Relaxed structures: amorphous In43Zn32Hf25 oxide

A learned potential made each cell by melting and quenching, and DFT then relaxed it at 0 K.

A cell of the glass, with its volume free (Hf10In16O57Zn13), relaxed in r2SCAN+rVV10:
96
Lattice="10.8478 0 0 0 10.8478 0 0 0 10.8478" pbc="T T T"
O 4.633 4.782 0.031
O 8.369 0.569 0.095
In 10.526 4.428 0.165
O 7.817 3.15 0.633
Hf 4.033 0.496 0.74
In 2.912 5.754 0.835
O 10.535 8.141 0.794
O 2.396 10.116 1.019
O 5.621 10.054 1.002
In 0.925 0.976 1.051
O 9.006 5.692 1.112
In 6.897 4.913 1.165
Zn 9.21 9.587 1.233
O 10.716 2.82 1.675
O 0.858 5.351 1.687
In 5.044 8.064 1.672
In 8.877 1.749 1.786
O 2.497 2.094 1.907
O 3.127 7.47 2.104
O 6.287 6.541 2.344
O 10.362 0.037 2.365
In 10.228 6.753 2.446
O 8.252 8.698 2.621
Zn 6.909 10.19 2.59
O 3.2 4.803 2.766
Hf 1.535 3.735 2.895
O 6.065 3.983 2.867
O 4.498 0.705 2.996
O 7.502 1.07 3.132
In 5.826 2.158 3.618
O 5.717 8.921 3.566
Zn 2.652 1.252 3.729
O 0.638 7.805 3.677
Zn 0.406 9.725 3.792
Zn 5.045 5.19 3.917
In 2.391 6.718 3.939
O 8.92 6.176 4.03
Hf 7.35 7.445 3.976
O 2.2 10.371 4.219
O 0.87 5.08 4.409
In 4.179 9.903 4.505
O 2.009 2.762 4.612
O 5.953 6.551 5.146
O 3.609 5.542 5.325
O 3.326 8.185 5.417
O 5.997 3.003 5.53
O 7.945 8.631 5.507
In 10.118 5.607 5.634
Zn 2.286 4.228 5.802
O 0.076 9.447 5.831
O 8.23 0.667 5.926
O 5.349 10.844 6.021
In 7.859 2.587 6.285
Zn 9.978 0.094 6.482
O 9.453 3.824 6.581
Hf 4.673 6.983 6.652
Hf 1.757 8.693 6.736
Hf 7.133 9.94 6.712
O 0.418 7.016 6.86
Zn 9.49 8.084 6.866
O 8.645 6.298 7.081
Zn 5.312 3.675 7.202
O 2.771 10.489 7.188
O 1.408 4.408 7.459
O 0.103 1.261 7.576
O 5.747 8.561 7.575
O 2.853 7.125 7.667
Zn 0.073 3.1 7.831
O 5.062 5.425 7.82
O 8.87 9.677 7.824
Hf 4.493 0.443 7.862
O 4.1 2.384 8.022
O 7.16 3.262 8.21
O 6.526 0.27 8.507
Hf 8.562 4.904 8.488
Hf 1.351 6.083 8.592
In 1.448 0.329 8.74
O 1.179 8.993 8.708
O 9.741 3.437 9.363
O 10.238 6.026 9.36
Zn 5.434 6.034 9.582
Zn 9.192 10.266 9.579
O 4.183 10.421 9.652
In 6.094 9.257 9.775
In 7.073 1.941 9.942
In 3.532 3.223 9.918
O 7.357 5.67 9.88
O 1.853 4.501 10.091
O 2.353 1.473 10.229
O 2.073 7.055 10.277
O 8.073 8.789 10.402
O 0.138 10.598 10.357
Zn 8.853 7.071 10.521
O 5.067 7.634 10.498
O 5.106 1.976 10.772
Hf 1.329 8.799 10.772

A cell of the glass, with its volume free (Hf11In18O62Zn13), relaxed in r2SCAN+rVV10:
104
Lattice="11.0153 0 0 0 11.0153 0 0 0 11.0153" pbc="T T T"
In 5.654 0.067 0.408
O 2.53 1.003 0.461
In 8.642 2.362 0.499
O 10.8 2.487 0.497
O 3.745 4.426 0.484
Hf 8.357 6.071 0.476
O 10.113 10.095 0.497
O 7.532 4.046 0.616
Hf 0.552 0.508 0.822
Hf 0.204 4.566 0.963
O 4.185 9.737 1.021
Zn 3.39 2.612 1.077
O 6.863 9.37 1.116
O 6.453 6.22 1.302
In 5.299 7.93 1.324
O 1.486 9.696 1.362
O 5.16 1.756 1.502
O 8.975 7.823 1.457
O 1.003 6.287 1.643
Hf 0.006 8.297 1.805
O 9.552 5.083 1.896
O 3.395 7.35 1.948
O 1.752 3.636 2.094
Hf 2.954 5.398 2.221
Zn 3.08 10.655 2.228
O 8.411 2.175 2.57
O 0.066 0.905 2.702
O 4.66 4.66 3.034
In 6.419 1.729 3.116
In 7.836 8.923 3.059
Zn 6.34 5.674 3.213
Zn 9.016 3.908 3.352
O 9.83 9.365 3.412
Zn 9.34 0.56 3.517
O 6.238 7.727 3.615
O 0.919 8.237 3.589
O 7.304 10.886 3.603
O 2.903 0.731 3.705
In 1.302 2.188 3.818
Zn 2.73 7.779 3.868
O 7.784 5.067 4.227
O 2.531 5.856 4.17
O 10.645 3.569 4.378
O 5.773 2.819 4.679
Zn 0.822 5.127 4.842
O 3.844 8.993 4.773
O 2.269 3.591 5.01
Hf 4.207 4.234 5.027
O 8.81 1.277 5.314
O 10.451 6.478 5.266
Hf 10.761 8.442 5.278
Hf 5.368 7.879 5.537
In 2.577 10.689 5.497
O 4.928 5.925 5.661
Zn 7.737 10.69 5.655
O 1.037 1.228 5.8
O 9.003 9.172 5.901
Zn 7.038 2.409 6.019
In 8.559 5.683 5.997
O 6.344 9.495 6.149
In 10.208 2.481 6.166
O 1.402 9.115 6.217
O 4.109 3.126 6.707
Zn 2.195 2.663 6.846
O 8.31 3.63 6.756
O 7.068 6.987 6.907
O 6.729 0.839 7.187
O 3.464 0.144 7.325
O 0.42 3.484 7.421
O 4.42 8.199 7.462
Zn 2.465 8.165 7.596
O 10.589 8.124 7.838
In 8.396 8.402 7.788
In 5.347 10.22 7.821
O 9.502 5.74 7.87
Zn 5.088 3.208 8.204
O 1.803 6.544 8.381
In 5.621 6.995 8.74
In 7.828 1.083 8.848
In 8.263 4.308 8.794
O 2.533 2.478 8.914
O 4.675 5.033 8.935
O 9.065 10.267 8.909
Hf 10.924 6.466 9.114
O 6.73 9.035 9.158
O 2.263 9.537 9.221
In 0.097 9.637 9.167
Hf 2.848 0.553 9.25
O 9.274 2.497 9.342
O 6.578 2.943 9.284
In 0.419 2.793 9.355
Zn 2.856 5.161 9.371
O 4.83 0.365 9.579
O 0.673 0.601 9.647
O 7.107 5.822 9.749
O 8.977 7.628 9.946
O 1.133 4.726 10.125
O 9.82 5.127 10.409
O 4.41 7.402 10.445
O 0.542 7.89 10.639
Hf 8.361 9.365 10.731
In 5.695 4.528 10.818
O 7.67 0.544 10.89
In 2.652 8.369 10.97
